Relaxed surfaces of Y4Si2O7S3 (I41/amd)

Miller indices refer to the conventional cell with roughly a = 11.7 Å, c = 13.6 Å. A slab's termination, or an adsorbate's site, needn't be the most stable one. Unless it was free, the lattice is the bulk crystal's, which may come from another functional.

A (001) slab with H2O added as an adsorbate (H2O57S24Si16Y32), relaxed in r2SCAN with the first 98 atoms held:
131
Lattice="11.6739 0 0 0 11.6739 0 0 0 28.9374" pbc="T T F"
S 2.489 4.672 6.582
S 9.185 4.672 6.582
O 1.517 7.49 6.937
O 10.156 7.49 6.937
O 1.873 10.376 7.045
O 9.801 10.376 7.045
O 5.837 0.141 7.398
Y 0 5.775 7.353
O 5.837 5.75 7.519
O 5.837 2.961 7.612
S 5.837 8.788 7.558
Si 1.521 8.9 7.673
Si 10.153 8.9 7.673
S 0 2.511 7.909
Y 0 11.548 7.915
Y 3.748 6.643 8.014
Y 7.925 6.643 8.014
Y 3.951 10.704 8.167
Y 7.723 10.704 8.167
Si 5.837 1.486 8.317
O 0 9.187 8.296
Si 5.837 4.401 8.402
Y 2.643 3.12 8.645
Y 9.031 3.12 8.645
O 2.739 8.735 8.772
O 8.935 8.735 8.772
O 4.336 1.32 9.019
O 7.338 1.32 9.019
O 4.42 4.51 9.225
O 7.253 4.51 9.225
S 1.69 5.731 9.788
S 9.984 5.731 9.788
S 1.743 11.528 9.977
S 9.931 11.528 9.977
O 4.413 7.142 10.255
O 7.261 7.142 10.255
O 4.459 10.374 10.351
O 7.215 10.374 10.351
O 2.705 2.881 10.913
O 8.969 2.881 10.913
Si 5.837 7.276 11.004
Y 2.731 8.74 11.022
Y 8.943 8.74 11.022
O 0 3.053 11.219
Si 5.837 10.181 11.179
S 5.837 2.819 11.421
Y 3.831 0.901 11.492
Y 7.843 0.901 11.492
Y 3.843 4.903 11.481
Y 7.831 4.903 11.481
S 0 8.621 11.479
O 5.837 8.695 11.818
Y 0 5.894 11.936
Si 1.449 2.918 11.964
Si 10.225 2.918 11.964
O 5.837 6.005 12.041
Y 0 11.405 12.116
O 5.837 11.424 12.223
O 1.552 1.492 12.71
O 10.122 1.492 12.71
O 1.688 4.341 12.709
O 9.986 4.341 12.709
S 3.004 7.045 13.219
S 8.67 7.045 13.219
S 2.833 10.466 13.218
S 8.84 10.466 13.218
O 4.149 1.496 13.728
O 7.525 1.496 13.728
O 4.285 4.345 13.727
O 7.388 4.345 13.727
O 0 6.087 14.214
Y 5.837 6.105 14.321
O 0 11.506 14.396
Si 4.388 2.919 14.473
Si 7.286 2.919 14.473
Y 5.837 11.616 14.502
O 0 8.816 14.619
Y 2.006 4.936 14.945
Y 9.668 4.936 14.945
Y 1.994 0.934 14.956
Y 9.68 0.934 14.956
S 0 3.018 15.016
S 5.837 8.89 14.958
O 5.837 2.784 15.218
Si 0 7.329 15.259
Y 3.106 8.771 15.416
Y 8.568 8.771 15.416
Si 0 10.235 15.433
O 3.132 2.956 15.524
O 8.542 2.956 15.524
O 1.378 7.137 16.087
O 10.296 7.137 16.087
O 1.424 10.368 16.182
O 10.25 10.368 16.182
S 4.094 5.983 16.461
S 7.58 5.983 16.461
S 4.147 0.106 16.649
S 7.527 0.106 16.649
O 1.425 1.325 17.205
O 10.257 1.342 17.222
O 1.415 4.555 17.264
O 10.124 4.502 17.41
O 3.106 8.764 17.669
O 8.591 8.788 17.668
Y 8.448 2.718 17.784
Y 3.137 2.8 17.818
Si 0.01 1.44 18.025
Si 11.644 4.357 18.041
O 5.855 8.351 18.127
Y 1.936 6.737 18.284
Y 9.801 6.828 18.273
Y 2.097 10.862 18.412
Y 9.591 10.878 18.424
Y 5.853 5.987 18.509
S 5.821 3.349 18.572
O 0.063 2.9 18.796
Si 4.333 8.624 18.758
Si 7.37 8.629 18.765
O 0.007 0.099 18.92
S 0.025 8.706 18.895
O 0.001 5.665 19.012
Y 5.828 0.071 19.065
O 4.015 7.153 19.405
O 7.719 7.154 19.396
O 4.328 10.035 19.492
O 7.367 10.039 19.5
O 2.705 4.403 19.739
S 3.344 1.167 19.862
S 8.328 1.18 19.858
H 1.919 4.019 20.163
H 3.435 4.152 20.329
